Relaxed crystal structures

Ni3AgAs3 (R-3m), relaxed in r2SCAN+rVV10:
{"group": "R-3m", "cell": {"a": 4.848, "c": 15.452}, "sites": [["Ni", "9d", 0.5, 0, 0.5], ["Ag", "3a", 0, 0, 0], ["As", "3b", 0, 0, 0.5], ["As", "6c", 0, 0, 0.2904]]}

Ni3AgAs3 (P3m1), relaxed in r2SCAN+rVV10:
{"group": "P3m1", "cell": {"a": 3.512, "c": 9.901}, "sites": [["Ni", "1a", 0, 0, 0], ["As", "1b", "1/3", "2/3", 0.1087], ["Ni", "1a", 0, 0, 0.2498], ["As", "1c", "2/3", "1/3", 0.378], ["Ni", "1a", 0, 0, 0.5024], ["As", "1b", "1/3", "2/3", 0.6305], ["Ag", "1c", "2/3", "1/3", 0.8311]]}

Ni3AgAs3 (Pm), relaxed in r2SCAN+rVV10:
{"group": "Pm", "cell": {"a": 6.221, "b": 3.578, "c": 45.904, "beta": 91.73}, "sites": [["Ni", "1a", 0, 0, 0.003], ["Ni", "1b", 0.4918, 0.5, -0.0016], ["As", "1a", 0.3378, 0, 0.0241], ["As", "1b", 0.8274, 0.5, 0.023], ["Ni", "1a", 0.0017, 0, 0.0547], ["Ni", "1b", 0.5085, 0.5, 0.053], ["As", "1a", 0.6777, 0, 0.0807], ["As", "1b", 0.1788, 0.5, 0.0801], ["Ni", "1a", 0.0196, 0, 0.1079], ["Ni", "1b", 0.5153, 0.5, 0.1075], ["As", "1a", 0.357, 0, 0.1351], ["As", "1b", 0.8563, 0.5, 0.135], ["Ni", "1a", 0.0291, 0, 0.1624], ["Ni", "1b", 0.531, 0.5, 0.1624], ["As", "1a", 0.7031, 0, 0.1897], ["As", "1b", 0.2028, 0.5, 0.1895], ["Ni", "1a", 0.0421, 0, 0.2169], ["Ni", "1b", 0.5413, 0.5, 0.2168], ["As", "1a", 0.3807, 0, 0.2442], ["As", "1b", 0.8807, 0.5, 0.2441], ["Ni", "1a", 0.0538, 0, 0.2713], ["Ni", "1b", 0.554, 0.5, 0.2713], ["As", "1a", 0.7273, 0, 0.2985], ["As", "1b", 0.2272, 0.5, 0.2985], ["Ni", "1a", 0.0661, 0, 0.3258], ["Ni", "1b", 0.5663, 0.5, 0.3258], ["As", "1a", 0.405, 0, 0.353], ["As", "1b", 0.9049, 0.5, 0.353], ["Ni", "1a", 0.0782, 0, 0.3803], ["Ni", "1b", 0.5781, 0.5, 0.3803], ["As", "1a", 0.7514, 0, 0.4076], ["As", "1b", 0.2514, 0.5, 0.4076], ["Ni", "1a", 0.0904, 0, 0.4348], ["Ni", "1b", 0.5903, 0.5, 0.4348], ["As", "1a", 0.4293, 0, 0.462], ["As", "1b", 0.9294, 0.5, 0.462], ["Ni", "1a", 0.1027, 0, 0.4893], ["Ni", "1b", 0.6024, 0.5, 0.4893], ["As", "1a", 0.7759, 0, 0.5167], ["As", "1b", 0.2759, 0.5, 0.5167], ["Ni", "1a", 0.1148, 0, 0.5439], ["Ni", "1b", 0.6149, 0.5, 0.5438], ["As", "1a", 0.4538, 0, 0.5711], ["As", "1b", 0.9538, 0.5, 0.5712], ["Ni", "1a", 0.1271, 0, 0.5983], ["Ni", "1b", 0.6272, 0.5, 0.5983], ["As", "1a", 0.8004, 0, 0.6257], ["As", "1b", 0.3004, 0.5, 0.6256], ["Ni", "1a", 0.1394, 0, 0.6529], ["Ni", "1b", 0.6389, 0.5, 0.6529], ["As", "1a", 0.4778, 0, 0.6801], ["As", "1b", 0.9784, 0.5, 0.68], ["Ni", "1a", 0.1517, 0, 0.7075], ["Ni", "1b", 0.6515, 0.5, 0.7072], ["As", "1a", 0.8264, 0, 0.7351], ["As", "1b", 0.3221, 0.5, 0.7356], ["Ni", "1a", 0.1604, 0, 0.7627], ["Ni", "1b", 0.6633, 0.5, 0.7612], ["As", "1a", 0.5076, 0, 0.7853], ["As", "1b", 0.9933, 0.5, 0.7887], ["Ag", "1a", 0.2065, 0, 0.8275], ["Ag", "1a", 0.7077, 0, 0.8347], ["Ag", "1b", 0.4504, 0.5, 0.865], ["Ag", "1b", 0.9794, 0.5, 0.8634], ["Ag", "1a", 0.2094, 0, 0.8988], ["Ag", "1a", 0.7371, 0, 0.8972], ["Ag", "1b", 0.4862, 0.5, 0.9285], ["Ag", "1b", 0.9751, 0.5, 0.9351], ["Ag", "1a", 0.261, 0, 0.9623], ["Ag", "1a", 0.7089, 0, 0.9646]]}

Ni3AgAs3 (P21/m), relaxed in r2SCAN+rVV10:
{"group": "P2_1/m", "cell": {"a": 6.194, "b": 3.587, "c": 45.956, "beta": 89.37}, "sites": [["Ni", "2e", 0.2503, 0.25, 0], ["As", "2e", 0.5814, 0.25, 0.0272], ["As", "2e", 0.0817, 0.75, 0.0272], ["Ni", "2e", 0.2455, 0.25, 0.0545], ["Ni", "2e", 0.7459, 0.75, 0.0544], ["As", "2e", 0.9097, 0.25, 0.0817], ["As", "2e", 0.4096, 0.75, 0.0817], ["Ni", "2e", 0.2406, 0.25, 0.1089], ["Ni", "2e", 0.7413, 0.75, 0.1089], ["As", "2e", 0.5723, 0.25, 0.1361], ["As", "2e", 0.0725, 0.75, 0.1361], ["Ni", "2e", 0.2366, 0.25, 0.1634], ["Ni", "2e", 0.7361, 0.75, 0.1633], ["As", "2e", 0.9003, 0.25, 0.1905], ["As", "2e", 0.4003, 0.75, 0.1907], ["Ni", "2e", 0.2311, 0.25, 0.2178], ["Ni", "2e", 0.7325, 0.75, 0.2178], ["As", "2e", 0.5636, 0.25, 0.2451], ["As", "2e", 0.0628, 0.75, 0.2452], ["Ni", "2e", 0.2269, 0.25, 0.2723], ["Ni", "2e", 0.7272, 0.75, 0.2723], ["As", "2e", 0.8909, 0.25, 0.3], ["As", "2e", 0.3923, 0.75, 0.2996], ["Ni", "2e", 0.2258, 0.25, 0.3262], ["Ni", "2e", 0.7221, 0.75, 0.3267], ["As", "2e", 0.5483, 0.25, 0.3561], ["As", "2e", 0.0583, 0.75, 0.3551], ["Ni", "2e", 0.2121, 0.25, 0.3804], ["Ni", "2e", 0.7219, 0.75, 0.3802], ["As", "2e", 0.8757, 0.25, 0.4052], ["Ag", "2e", 0.385, 0.75, 0.4155], ["Ag", "2e", 0.1346, 0.25, 0.4493], ["Ag", "2e", 0.625, 0.25, 0.451], ["Ag", "2e", 0.3735, 0.75, 0.4836], ["Ag", "2e", 0.8797, 0.75, 0.4834]]}

Ni3AgAs3 (P2/m), relaxed in r2SCAN+rVV10:
{"group": "P2/m", "cell": {"a": 4.966, "b": 3.564, "c": 57.878, "beta": 91.27}, "sites": [["Ni", "1a", 0, 0, 0], ["Ni", "1d", 0.5, 0, 0], ["As", "2n", 0.2548, 0.5, 0.0183], ["As", "2m", 0.7592, 0, 0.0359], ["Ni", "2n", 0.014, 0.5, 0.0541], ["Ni", "2n", 0.5141, 0.5, 0.0541], ["As", "2m", 0.2688, 0, 0.0724], ["As", "2n", 0.7734, 0.5, 0.09], ["Ni", "2m", 0.0282, 0, 0.1083], ["Ni", "2m", 0.5281, 0, 0.1082], ["As", "2n", 0.2831, 0.5, 0.1266], ["As", "2m", 0.7871, 0, 0.1441], ["Ni", "2n", 0.0419, 0.5, 0.1624], ["Ni", "2n", 0.5421, 0.5, 0.1624], ["As", "2m", 0.2968, 0, 0.1807], ["As", "2n", 0.8012, 0.5, 0.1983], ["Ni", "2m", 0.0559, 0, 0.2166], ["Ni", "2m", 0.5561, 0, 0.2166], ["As", "2n", 0.3109, 0.5, 0.2349], ["As", "2m", 0.8151, 0, 0.2524], ["Ni", "2n", 0.0693, 0.5, 0.2707], ["Ni", "2n", 0.5703, 0.5, 0.2707], ["As", "2m", 0.3246, 0, 0.2888], ["As", "2n", 0.8285, 0.5, 0.3067], ["Ni", "2m", 0.0829, 0, 0.3245], ["Ni", "2m", 0.5842, 0, 0.3247], ["As", "2n", 0.3372, 0.5, 0.3421], ["As", "2m", 0.8444, 0, 0.3615], ["Ni", "2n", 0.103, 0.5, 0.3769], ["Ni", "2n", 0.5921, 0.5, 0.3767], ["As", "2m", 0.3521, 0, 0.3972], ["Ag", "2n", 0.8569, 0.5, 0.416], ["Ag", "2n", 0.3551, 0.5, 0.4401], ["Ag", "2m", 0.8241, 0, 0.4513], ["Ag", "2m", 0.3054, 0, 0.4777], ["Ag", "2n", 0.7634, 0.5, 0.4863]]}

Ni3AgAs3 (P63/m), relaxed in r2SCAN+rVV10:
{"group": "P6_3/m", "cell": {"a": 9.602, "c": 5.212}, "sites": [["Ag", "2b", 0, 0, 0], ["Ag", "2c", "1/3", "2/3", 0.25], ["Ni", "12i", 0.2945, 0.8736, -0.0104], ["As", "6h", 0.204, 0.2736, 0.25], ["As", "6h", 0.4766, 0.1039, 0.25]]}

Ni3AgAs3 (Pmmn), relaxed in r2SCAN+rVV10:
{"group": "Pmmn", "origin": 2, "cell": {"a": 3.558, "b": 4.96, "c": 46.449}, "sites": [["Ni", "4e", 0.25, 0.0001, 0.0338], ["Ni", "4e", 0.25, -0.0001, 0.1689], ["Ni", "4e", 0.25, 0.0001, 0.3038], ["Ni", "4e", 0.25, 0.0004, 0.7636], ["Ni", "4e", 0.25, 0.0001, 0.8987], ["Ni", "4e", 0.25, 0.5014, 0.6298], ["Ag", "2a", 0.25, 0.25, 0.4504], ["Ag", "2a", 0.25, 0.25, 0.5408], ["Ag", "2b", 0.25, 0.75, 0.4141], ["Ag", "2b", 0.25, 0.75, 0.5038], ["As", "2a", 0.25, 0.25, 0.1242], ["As", "2a", 0.25, 0.25, 0.2592], ["As", "2a", 0.25, 0.25, 0.3934], ["As", "2a", 0.25, 0.25, 0.7188], ["As", "2a", 0.25, 0.25, 0.854], ["As", "2a", 0.25, 0.25, 0.9891], ["As", "2b", 0.25, 0.75, 0.0784], ["As", "2b", 0.25, 0.75, 0.2135], ["As", "2b", 0.25, 0.75, 0.3489], ["As", "2b", 0.25, 0.75, 0.6737], ["As", "2b", 0.25, 0.75, 0.8082], ["As", "2b", 0.25, 0.75, 0.9434]]}

Ni3AgAs3 (Imma), relaxed in r2SCAN+rVV10:
{"group": "Imma", "cell": {"a": 3.568, "b": 4.952, "c": 115.731}, "sites": [["Ni", "4a", 0, 0, 0], ["Ni", "8h", 0, 0, 0.5271], ["Ni", "8h", 0, 0.0001, 0.0542], ["Ni", "8h", 0, 0.0001, 0.5813], ["Ni", "8h", 0, -0.0001, 0.1084], ["Ni", "8h", 0, 0.0004, 0.6354], ["Ni", "8h", 0, 0.0002, 0.1624], ["Ni", "8h", 0, -0.0015, 0.6891], ["As", "4e", 0, 0.25, 0.4909], ["As", "4e", 0, 0.25, 0.0362], ["As", "4e", 0, 0.25, 0.4367], ["As", "4e", 0, 0.25, 0.0904], ["As", "4e", 0, 0.25, 0.3825], ["As", "4e", 0, 0.25, 0.1445], ["As", "4e", 0, 0.25, 0.3285], ["As", "4e", 0, 0.25, 0.1985], ["As", "4e", 0, 0.25, 0.9821], ["As", "4e", 0, 0.25, 0.545], ["As", "4e", 0, 0.25, 0.9279], ["As", "4e", 0, 0.25, 0.5992], ["As", "4e", 0, 0.25, 0.8737], ["As", "4e", 0, 0.25, 0.6534], ["As", "4e", 0, 0.25, 0.8195], ["Ag", "4e", 0, 0.25, 0.7938], ["Ag", "4e", 0, 0.25, 0.2218], ["Ag", "4e", 0, 0.25, 0.7239], ["Ag", "4e", 0, 0.25, 0.7588], ["Ag", "4e", 0, 0.25, 0.2594]]}
